Relaxed structures: P6/mmm SrPd5(0001) on F-43m ZnS(110)

4 cells of SrPd5(0001) on 5 of ZnS(110), with [11-20] along [001]; the film is strained by +1.7% and −0.3% in the plane and −0.4% along its normal. The learned potential PET-MAD placed the film on the substrate, for up to three pairs of terminations. DFT then relaxed up to 6 Å on each side of the interface, with the rest of the substrate held and the rest of the film rigid, and the same atoms of each slab alone.

The interface (60 Pd, 50 S, 12 Sr and 50 Zn atoms), relaxed in r2SCAN+rVV10:
172
Lattice="0 5.3705 0 -18.9875 0 0 0 0 43.2" pbc="T T F"
S -15.192 4.121 6.603
S -11.394 4.121 6.603
S -7.597 4.121 6.603
S -3.799 4.121 6.603
S -0.002 4.121 6.603
Zn -17.092 3.067 7.168
Zn -13.294 3.067 7.168
Zn -9.497 3.067 7.168
Zn -5.699 3.067 7.168
Zn -1.902 3.067 7.168
Zn -15.188 5.366 8.543
Zn -11.391 5.366 8.543
Zn -7.593 5.366 8.543
Zn -3.796 5.366 8.543
Zn 0.002 5.366 8.543
S -17.088 1.343 8.645
S -13.29 1.343 8.645
S -9.493 1.343 8.645
S -5.695 1.343 8.645
S -1.898 1.343 8.645
S -15.189 4.047 10.502
S -11.391 4.047 10.502
S -7.594 4.047 10.502
S -3.796 4.047 10.502
S 0.001 4.047 10.502
Zn -17.087 2.696 10.551
Zn -13.29 2.696 10.551
Zn -9.493 2.696 10.551
Zn -5.695 2.696 10.551
Zn -1.898 2.696 10.551
Zn -15.19 0 12.421
Zn -11.393 0 12.421
Zn -7.595 0 12.421
Zn -3.797 0 12.421
Zn 0 0 12.421
S -17.089 1.343 12.421
S -13.291 1.343 12.421
S -9.494 1.343 12.421
S -5.696 1.343 12.421
S -1.899 1.343 12.421
Zn -17.089 2.685 14.32
Zn -13.291 2.685 14.32
Zn -9.494 2.685 14.32
Zn -5.696 2.685 14.32
Zn -1.899 2.685 14.32
S -15.19 4.028 14.32
S -11.393 4.028 14.32
S -7.595 4.028 14.32
S -3.797 4.028 14.32
S 0 4.028 14.32
Zn -15.19 0 16.219
Zn -11.393 0 16.219
Zn -7.595 0 16.219
Zn -3.797 0 16.219
Zn 0 0 16.219
S -17.089 1.343 16.219
S -13.291 1.343 16.219
S -9.494 1.343 16.219
S -5.696 1.343 16.219
S -1.899 1.343 16.219
Zn -17.089 2.685 18.118
Zn -13.291 2.685 18.118
Zn -9.494 2.685 18.118
Zn -5.696 2.685 18.118
Zn -1.899 2.685 18.118
S -15.19 4.028 18.118
S -11.393 4.028 18.118
S -7.595 4.028 18.118
S -3.797 4.028 18.118
S 0 4.028 18.118
Zn -18.963 0.002 20.023
Zn -15.211 0.012 19.994
Zn -11.372 0.012 19.994
Zn -7.619 0.002 20.023
Zn -3.797 0.015 20.019
S -13.291 1.303 19.962
S -5.707 1.345 20.019
S -1.888 1.345 20.019
S -17.09 1.365 20.043
S -9.493 1.366 20.043
Zn -13.291 2.623 21.834
S -15.153 4.007 21.842
S -11.43 4.008 21.842
Zn -5.683 2.76 21.861
Zn -1.912 2.76 21.862
S -18.944 4.007 21.93
S -7.639 4.007 21.93
S -3.797 4.09 21.943
Zn -17.034 2.671 21.998
Zn -9.548 2.672 21.998
Zn -18.932 0.031 23.733
Zn -7.651 0.034 23.731
S -16.854 1.237 23.834
S -9.729 1.238 23.834
S -5.694 1.403 23.761
S -1.902 1.403 23.761
Zn -14.794 5.187 23.774
Zn -11.787 5.186 23.776
S -13.291 1.619 23.879
Zn -3.798 5.369 23.952
Pd -13.29 3.767 25.5
Pd -15.712 2.56 25.576
Pd -10.868 2.563 25.577
Pd -6.116 2.677 25.659
Pd -1.477 2.679 25.657
Pd -6.026 5.317 25.719
Pd -1.569 5.319 25.721
Pd -18.14 1.285 25.813
Pd -8.441 1.285 25.813
Pd -3.797 3.851 25.91
Pd -15.789 5.194 25.988
Pd -10.794 5.197 25.99
Sr -13.291 1.104 27.572
Sr -3.797 1.265 27.939
Pd -6.872 1.355 27.925
Pd -0.722 1.356 27.924
Pd -16.473 1.488 27.942
Pd -10.107 1.49 27.943
Pd -14.734 3.758 27.882
Pd -11.849 3.758 27.882
Pd -5.512 3.963 27.936
Pd -2.082 3.963 27.936
Sr -18.009 4.056 27.892
Sr -8.572 4.056 27.891
Pd -15.657 5.321 30.009
Pd -10.925 5.321 30.008
Pd -18.035 1.304 30.084
Pd -8.547 1.304 30.085
Pd -15.648 2.644 30.129
Pd -10.934 2.644 30.13
Pd -6.195 2.66 30.128
Pd -1.399 2.66 30.128
Pd -13.291 3.987 30.106
Pd -3.797 3.986 30.055
Pd -6.192 5.335 30.106
Pd -1.402 5.335 30.105
Sr -13.291 1.304 32.174
Sr -3.798 1.304 32.174
Sr -18.038 3.989 32.174
Sr -8.544 3.989 32.174
Pd -16.458 1.304 32.257
Pd -10.123 1.304 32.257
Pd -6.965 1.304 32.257
Pd -0.629 1.304 32.257
Pd -14.87 3.989 32.257
Pd -11.711 3.989 32.257
Pd -5.376 3.989 32.257
Pd -2.218 3.989 32.257
Pd -18.037 1.304 34.425
Pd -8.543 1.304 34.425
Pd -15.662 2.647 34.415
Pd -10.917 2.648 34.416
Pd -6.168 2.647 34.415
Pd -1.423 2.648 34.416
Pd -13.29 3.989 34.425
Pd -3.796 3.989 34.425
Pd -15.663 5.333 34.416
Pd -10.915 5.332 34.415
Pd -6.17 5.333 34.416
Pd -1.421 5.332 34.415
Sr -13.292 1.308 36.299
Sr -3.798 1.308 36.299
Sr -18.038 3.993 36.299
Sr -8.545 3.993 36.299
Pd -16.432 1.309 36.617
Pd -10.151 1.308 36.616
Pd -6.938 1.309 36.617
Pd -0.657 1.308 36.616
Pd -14.898 3.993 36.616
Pd -11.685 3.994 36.617
Pd -5.404 3.993 36.616
Pd -2.191 3.994 36.617

The strained slab of P6/mmm SrPd5(0001) alone (60 Pd and 12 Sr atoms), relaxed in r2SCAN+rVV10:
72
Lattice="0 5.3705 0 -18.9875 0 0 0 0 24" pbc="T T F"
Pd -18.039 1.293 6.618
Pd -8.546 1.292 6.619
Pd -15.667 2.638 6.593
Pd -10.916 2.639 6.593
Pd -6.175 2.639 6.593
Pd -1.423 2.638 6.593
Pd -13.293 3.978 6.618
Pd -3.799 3.977 6.619
Pd -15.664 5.323 6.594
Pd -10.922 5.324 6.595
Pd -6.17 5.324 6.594
Pd -1.428 5.324 6.594
Sr -13.293 1.293 8.594
Sr -3.799 1.293 8.593
Sr -18.039 3.98 8.592
Sr -8.546 3.98 8.594
Pd -16.446 1.295 8.767
Pd -10.14 1.295 8.767
Pd -6.951 1.295 8.767
Pd -0.645 1.295 8.767
Pd -14.886 3.978 8.767
Pd -11.698 3.978 8.767
Pd -5.393 3.978 8.767
Pd -2.204 3.978 8.767
Pd -18.04 1.294 10.902
Pd -8.546 1.294 10.901
Pd -15.666 2.636 10.912
Pd -10.919 2.636 10.911
Pd -6.172 2.636 10.912
Pd -1.425 2.636 10.911
Pd -13.293 3.979 10.901
Pd -3.799 3.979 10.901
Pd -15.667 5.321 10.91
Pd -10.919 5.321 10.911
Pd -6.173 5.321 10.91
Pd -1.426 5.322 10.91
Sr -13.293 1.292 12.992
Sr -3.799 1.292 12.992
Sr -18.04 3.978 12.992
Sr -8.546 3.978 12.992
Pd -16.46 1.293 13.075
Pd -10.125 1.293 13.076
Pd -6.966 1.293 13.075
Pd -0.631 1.293 13.076
Pd -14.872 3.978 13.076
Pd -11.713 3.978 13.075
Pd -5.378 3.978 13.076
Pd -2.219 3.978 13.075
Pd -18.039 1.293 15.243
Pd -8.545 1.293 15.243
Pd -15.664 2.636 15.233
Pd -10.918 2.636 15.235
Pd -6.17 2.636 15.233
Pd -1.424 2.636 15.235
Pd -13.292 3.978 15.243
Pd -3.798 3.978 15.243
Pd -15.665 5.322 15.235
Pd -10.917 5.321 15.233
Pd -6.171 5.322 15.235
Pd -1.423 5.321 15.233
Sr -13.293 1.296 17.117
Sr -3.799 1.296 17.117
Sr -18.04 3.981 17.117
Sr -8.546 3.981 17.117
Pd -16.433 1.297 17.435
Pd -10.152 1.296 17.435
Pd -6.94 1.297 17.435
Pd -0.658 1.296 17.435
Pd -14.899 3.982 17.435
Pd -11.687 3.983 17.435
Pd -5.405 3.982 17.435
Pd -2.193 3.983 17.435

The interface (60 Pd, 50 S, 12 Sr and 50 Zn atoms), relaxed in r2SCAN+rVV10:
172
Lattice="0 5.3705 0 -18.9875 0 0 0 0 43.2" pbc="T T F"
S -15.192 4.121 6.592
S -11.394 4.121 6.592
S -7.597 4.121 6.592
S -3.799 4.121 6.592
S -0.002 4.121 6.592
Zn -17.092 3.067 7.157
Zn -13.294 3.067 7.157
Zn -9.497 3.067 7.157
Zn -5.699 3.067 7.157
Zn -1.902 3.067 7.157
Zn -15.188 5.366 8.532
Zn -11.391 5.366 8.532
Zn -7.593 5.366 8.532
Zn -3.796 5.366 8.532
Zn 0.002 5.366 8.532
S -17.088 1.343 8.634
S -13.29 1.343 8.634
S -9.493 1.343 8.634
S -5.695 1.343 8.634
S -1.898 1.343 8.634
Zn -17.087 2.696 10.54
Zn -13.29 2.696 10.54
Zn -9.493 2.696 10.54
Zn -5.695 2.696 10.54
Zn -1.898 2.696 10.54
S -15.189 4.047 10.491
S -11.391 4.047 10.491
S -7.594 4.047 10.491
S -3.796 4.047 10.491
S 0.001 4.047 10.491
Zn -15.19 0 12.411
Zn -11.393 0 12.411
Zn -7.595 0 12.411
Zn -3.797 0 12.411
Zn 0 0 12.411
S -17.089 1.343 12.411
S -13.291 1.343 12.411
S -9.494 1.343 12.411
S -5.696 1.343 12.411
S -1.899 1.343 12.411
Zn -17.089 2.685 14.309
Zn -13.291 2.685 14.309
Zn -9.494 2.685 14.309
Zn -5.696 2.685 14.309
Zn -1.899 2.685 14.309
S -15.19 4.028 14.309
S -11.393 4.028 14.309
S -7.595 4.028 14.309
S -3.797 4.028 14.309
S 0 4.028 14.309
Zn -15.19 0 16.208
Zn -11.393 0 16.208
Zn -7.595 0 16.208
Zn -3.797 0 16.208
Zn 0 0 16.208
S -17.089 1.343 16.208
S -13.291 1.343 16.208
S -9.494 1.343 16.208
S -5.696 1.343 16.208
S -1.899 1.343 16.208
Zn -17.089 2.685 18.107
Zn -13.291 2.685 18.107
Zn -9.494 2.685 18.107
Zn -5.696 2.685 18.107
Zn -1.899 2.685 18.107
S -15.19 4.028 18.107
S -11.393 4.028 18.107
S -7.595 4.028 18.107
S -3.797 4.028 18.107
S 0 4.028 18.107
Zn -11.396 0.041 19.964
Zn -7.596 0.036 19.969
Zn -3.796 0.04 19.964
S -13.31 1.306 19.976
S -1.881 1.306 19.976
S -9.484 1.374 20.001
S -5.708 1.374 20
S -17.09 1.323 20.058
Zn -18.959 5.316 20.056
Zn -15.221 5.316 20.055
Zn -9.461 2.813 21.796
Zn -5.733 2.813 21.796
S -11.387 4.076 21.84
S -3.806 4.075 21.84
Zn -13.216 2.598 21.883
Zn -1.978 2.596 21.884
S -15.169 3.87 21.9
S -0.024 3.87 21.901
S -7.597 4.216 21.962
Zn -17.09 2.477 22.131
Zn -7.599 0.37 23.77
Zn -14.566 4.939 23.824
Zn -0.634 4.934 23.827
Zn -11.056 5.183 23.833
Zn -4.143 5.18 23.834
S -17.091 0.961 23.921
S -13.079 1.421 23.855
S -2.117 1.419 23.855
S -9.553 1.807 23.889
S -5.643 1.806 23.889
Pd -13.877 3.093 25.576
Pd -1.322 3.09 25.576
Pd -10.759 3.165 25.594
Pd -4.441 3.164 25.595
Pd -9.331 0.283 25.683
Pd -5.868 0.283 25.683
Pd -18.561 0.505 25.783
Pd -15.625 0.501 25.784
Sr -7.6 3.025 26.046
Sr -17.093 3.212 25.991
Sr -12.424 0.452 26.522
Sr -2.776 0.452 26.522
Pd -7.6 0.401 27.889
Pd -9.958 1.756 27.939
Pd -5.243 1.756 27.939
Pd -12.339 3.141 27.942
Pd -2.862 3.141 27.943
Pd -14.736 4.447 27.892
Pd -9.931 4.409 27.936
Pd -5.27 4.409 27.937
Pd -0.464 4.447 27.89
Pd -14.753 1.804 27.974
Pd -0.448 1.803 27.976
Pd -17.094 0.419 28.055
Pd -18.731 0.389 30.14
Pd -15.459 0.391 30.14
Pd -9.182 0.408 30.12
Pd -6.02 0.409 30.121
Pd -13.927 3.112 30.125
Pd -10.774 3.079 30.126
Pd -4.428 3.077 30.126
Pd -1.274 3.115 30.125
Sr -17.094 3.083 30.217
Sr -7.601 3.092 30.214
Sr -12.332 0.406 30.339
Sr -2.87 0.407 30.339
Pd -17.095 0.404 32.314
Pd -7.601 0.404 32.314
Pd -14.717 1.744 32.309
Pd -9.977 1.744 32.307
Pd -5.224 1.744 32.309
Pd -0.483 1.744 32.307
Pd -12.348 3.089 32.314
Pd -2.854 3.089 32.314
Pd -14.724 4.429 32.307
Pd -9.97 4.429 32.309
Pd -5.23 4.429 32.307
Pd -0.477 4.429 32.309
Pd -18.68 0.406 34.46
Pd -15.502 0.406 34.459
Pd -9.186 0.406 34.46
Pd -6.008 0.406 34.459
Pd -13.933 3.092 34.46
Pd -10.755 3.092 34.459
Pd -4.44 3.092 34.46
Pd -1.261 3.092 34.459
Sr -12.345 0.406 34.561
Sr -2.851 0.406 34.561
Sr -17.091 3.092 34.561
Sr -7.598 3.092 34.561
Pd -17.097 0.41 36.627
Pd -7.603 0.41 36.627
Pd -14.719 1.749 36.648
Pd -9.982 1.748 36.647
Pd -5.225 1.749 36.648
Pd -0.488 1.748 36.647
Pd -12.35 3.096 36.627
Pd -2.856 3.096 36.627
Pd -14.728 4.433 36.647
Pd -9.972 4.434 36.648
Pd -5.235 4.433 36.647
Pd -0.478 4.434 36.648

The strained slab of P6/mmm SrPd5(0001) alone (60 Pd and 12 Sr atoms), relaxed in r2SCAN+rVV10:
72
Lattice="0 5.3705 0 -18.9875 0 0 0 0 24" pbc="T T F"
Pd -18.71 0.408 6.551
Pd -15.483 0.408 6.551
Pd -9.21 0.41 6.552
Pd -5.995 0.409 6.552
Pd -13.96 3.089 6.551
Pd -10.738 3.088 6.552
Pd -4.465 3.089 6.551
Pd -1.244 3.089 6.551
Sr -12.348 0.405 6.892
Sr -2.857 0.404 6.892
Sr -17.096 3.092 6.891
Sr -7.602 3.093 6.891
Pd -17.096 0.406 8.756
Pd -7.602 0.406 8.759
Pd -14.723 1.748 8.77
Pd -9.976 1.748 8.771
Pd -5.229 1.748 8.77
Pd -0.482 1.748 8.771
Pd -12.349 3.091 8.758
Pd -2.856 3.091 8.758
Pd -14.723 4.433 8.769
Pd -9.976 4.434 8.768
Pd -5.229 4.433 8.768
Pd -0.482 4.433 8.769
Pd -18.675 0.404 10.929
Pd -15.518 0.405 10.929
Pd -9.183 0.404 10.929
Pd -6.023 0.405 10.929
Pd -13.929 3.091 10.929
Pd -10.771 3.092 10.929
Pd -4.435 3.091 10.929
Pd -1.277 3.092 10.929
Sr -12.35 0.406 11.011
Sr -2.856 0.405 11.011
Sr -17.096 3.09 11.01
Sr -7.603 3.089 11.011
Pd -17.097 0.405 13.098
Pd -7.603 0.405 13.098
Pd -14.72 1.745 13.093
Pd -9.979 1.745 13.091
Pd -5.226 1.745 13.093
Pd -0.486 1.745 13.091
Pd -12.35 3.09 13.098
Pd -2.856 3.09 13.098
Pd -14.726 4.43 13.091
Pd -9.973 4.43 13.093
Pd -5.232 4.43 13.091
Pd -0.479 4.43 13.093
Pd -18.682 0.407 15.244
Pd -15.504 0.407 15.244
Pd -9.189 0.407 15.244
Pd -6.011 0.407 15.244
Pd -13.936 3.092 15.244
Pd -10.757 3.092 15.244
Pd -4.442 3.092 15.244
Pd -1.264 3.092 15.244
Sr -12.347 0.407 15.345
Sr -2.853 0.407 15.345
Sr -17.094 3.093 15.345
Sr -7.6 3.093 15.345
Pd -17.099 0.411 17.412
Pd -7.605 0.411 17.412
Pd -14.721 1.75 17.432
Pd -9.984 1.749 17.431
Pd -5.228 1.75 17.432
Pd -0.49 1.749 17.431
Pd -12.352 3.097 17.412
Pd -2.858 3.097 17.412
Pd -14.73 4.434 17.431
Pd -9.975 4.435 17.432
Pd -5.237 4.434 17.431
Pd -0.481 4.435 17.432
